Relaxed structures from a DFT study of Zr(NEtMe)4 adsorbed on Ru(0001), with a full layer of H in fcc hollows

They can include metastable forms and reference structures, such as a clean host or a free molecule. Learned potentials proposed many of the starting structures, and made any amorphous part.

A slab (C12H57N4Ru100Zr), relaxed in vdW-DF2 with the first 50 atoms held:
174
Lattice="13.9732 0 0 -6.9866 12.1011 0 0 0 32.1222" pbc="T T F"
Ru 0 1.613 5.181
Ru 2.795 1.613 5.181
Ru 5.589 1.613 5.181
Ru 8.384 1.613 5.181
Ru 11.178 1.613 5.181
Ru -1.398 4.034 5.181
Ru 1.398 4.034 5.181
Ru 4.191 4.034 5.181
Ru 6.986 4.034 5.181
Ru 9.782 4.034 5.181
Ru -2.795 6.455 5.181
Ru 0 6.455 5.181
Ru 2.795 6.455 5.181
Ru 5.589 6.455 5.181
Ru 8.384 6.455 5.181
Ru -4.191 8.874 5.181
Ru -1.398 8.874 5.181
Ru 1.398 8.874 5.181
Ru 4.191 8.874 5.181
Ru 6.986 8.874 5.181
Ru -5.589 11.295 5.181
Ru -2.795 11.295 5.181
Ru 0 11.295 5.181
Ru 2.795 11.295 5.181
Ru 5.589 11.295 5.181
Ru 1.398 0.807 7.384
Ru 4.191 0.807 7.384
Ru 6.986 0.807 7.384
Ru 9.782 0.807 7.384
Ru 12.575 0.807 7.384
Ru 0 3.227 7.384
Ru 2.795 3.227 7.384
Ru 5.589 3.227 7.384
Ru 8.384 3.227 7.384
Ru 11.178 3.227 7.384
Ru -1.398 5.647 7.384
Ru 1.398 5.647 7.384
Ru 4.191 5.647 7.384
Ru 6.986 5.647 7.384
Ru 9.782 5.647 7.384
Ru -2.795 8.068 7.384
Ru 0 8.068 7.384
Ru 2.795 8.068 7.384
Ru 5.589 8.068 7.384
Ru 8.384 8.068 7.384
Ru -4.191 10.487 7.384
Ru -1.398 10.487 7.384
Ru 1.398 10.487 7.384
Ru 4.191 10.487 7.384
Ru 6.986 10.487 7.384
Ru 0.002 1.612 9.569
Ru 2.798 1.613 9.569
Ru 5.591 1.613 9.569
Ru 8.387 1.612 9.57
Ru 11.181 1.612 9.57
Ru -1.395 4.032 9.569
Ru 1.401 4.032 9.571
Ru 4.195 4.033 9.564
Ru 6.988 4.031 9.57
Ru 9.784 4.032 9.57
Ru -2.792 6.453 9.569
Ru 0.002 6.452 9.57
Ru 2.797 6.452 9.568
Ru 5.592 6.452 9.567
Ru 8.387 6.452 9.569
Ru -4.189 8.872 9.569
Ru -1.395 8.873 9.571
Ru 1.4 8.873 9.569
Ru 4.194 8.873 9.569
Ru 6.99 8.873 9.568
Ru -5.586 11.292 9.568
Ru -2.792 11.293 9.569
Ru 0.002 11.293 9.569
Ru 2.797 11.293 9.569
Ru 5.591 11.293 9.57
Ru 1.397 0.804 11.751
Ru 4.194 0.808 11.756
Ru 6.986 0.805 11.756
Ru 9.781 0.807 11.757
Ru 12.577 0.807 11.757
Ru -0.002 3.229 11.755
Ru 2.798 3.228 11.758
Ru 5.585 3.226 11.76
Ru 8.385 3.228 11.756
Ru 11.179 3.227 11.759
Ru -1.397 5.647 11.757
Ru 1.398 5.649 11.757
Ru 4.192 5.645 11.752
Ru 6.985 5.65 11.753
Ru 9.782 5.648 11.757
Ru -2.795 8.067 11.757
Ru 0.001 8.067 11.758
Ru 2.791 8.069 11.755
Ru 5.592 8.068 11.751
Ru 8.383 8.068 11.757
Ru -4.192 10.486 11.756
Ru -1.398 10.487 11.757
Ru 1.398 10.488 11.758
Ru 4.191 10.488 11.757
Ru 6.987 10.489 11.757
H 5.583 0.002 12.78
H 8.384 0.001 12.78
H 11.177 0.001 12.779
H 13.968 -0.001 12.78
H 1.402 2.428 12.757
H 4.189 2.415 12.789
H 6.974 2.422 12.765
H 9.784 2.419 12.78
H 12.573 2.419 12.781
H -0.001 4.844 12.777
H 2.793 4.843 12.78
H 5.588 4.841 12.778
H 8.383 4.845 12.77
H 11.176 4.841 12.782
H -1.399 7.261 12.78
H 1.398 7.262 12.783
H 4.187 7.261 12.76
H 6.986 7.262 12.779
H 9.778 7.261 12.78
H -5.591 9.683 12.781
H -2.797 9.682 12.779
H -0.002 9.683 12.78
H 2.795 9.68 12.781
H 5.588 9.685 12.774
H -4.184 12.096 12.768
H 1.921 1.095 14.781
H 0.605 3.023 14.935
H 7.834 3.062 14.851
H 6.494 0.979 15.039
H 4.39 5.96 14.979
H 5.122 8.298 14.994
H 6.82 5.357 15.069
H 1.515 5.352 15.223
H 3.38 0.894 15.748
H 8.484 5.306 15.651
H 3.133 6.965 15.688
C 2.379 1.333 15.75
C 7.448 3.414 15.823
C 7.47 4.944 15.844
C 1.05 3.333 15.894
H -0.099 5.16 15.913
C 4.145 6.564 15.865
C 5.127 7.755 15.942
C 6.232 1.352 16.041
N 2.423 2.791 15.982
C 0.947 4.856 16.014
N 6.122 2.824 16.066
H 6.147 7.425 16.144
H 5.294 0.876 16.338
H 1.786 0.82 16.525
H 8.157 3.03 16.576
H 7.009 1.003 16.738
H 0.428 2.861 16.675
Zr 4.231 3.6 16.747
H 4.831 8.458 16.724
H 7.144 5.335 16.811
H 1.314 5.214 16.979
N 4.132 5.669 17.045
H 2.857 6.93 18.202
C 3.803 6.373 18.297
H 2.284 1.866 18.616
H 4.578 7.093 18.587
N 4.134 2.847 18.699
H 6.164 3.378 19.003
H 3.693 5.654 19.109
C 2.985 2.218 19.377
C 5.329 2.943 19.559
H 1.805 4.006 19.802
H 3.328 1.331 19.932
H 5.644 1.95 19.914
C 2.229 3.158 20.346
H 5.158 3.573 20.442
H 1.41 2.619 20.832
H 2.886 3.545 21.127
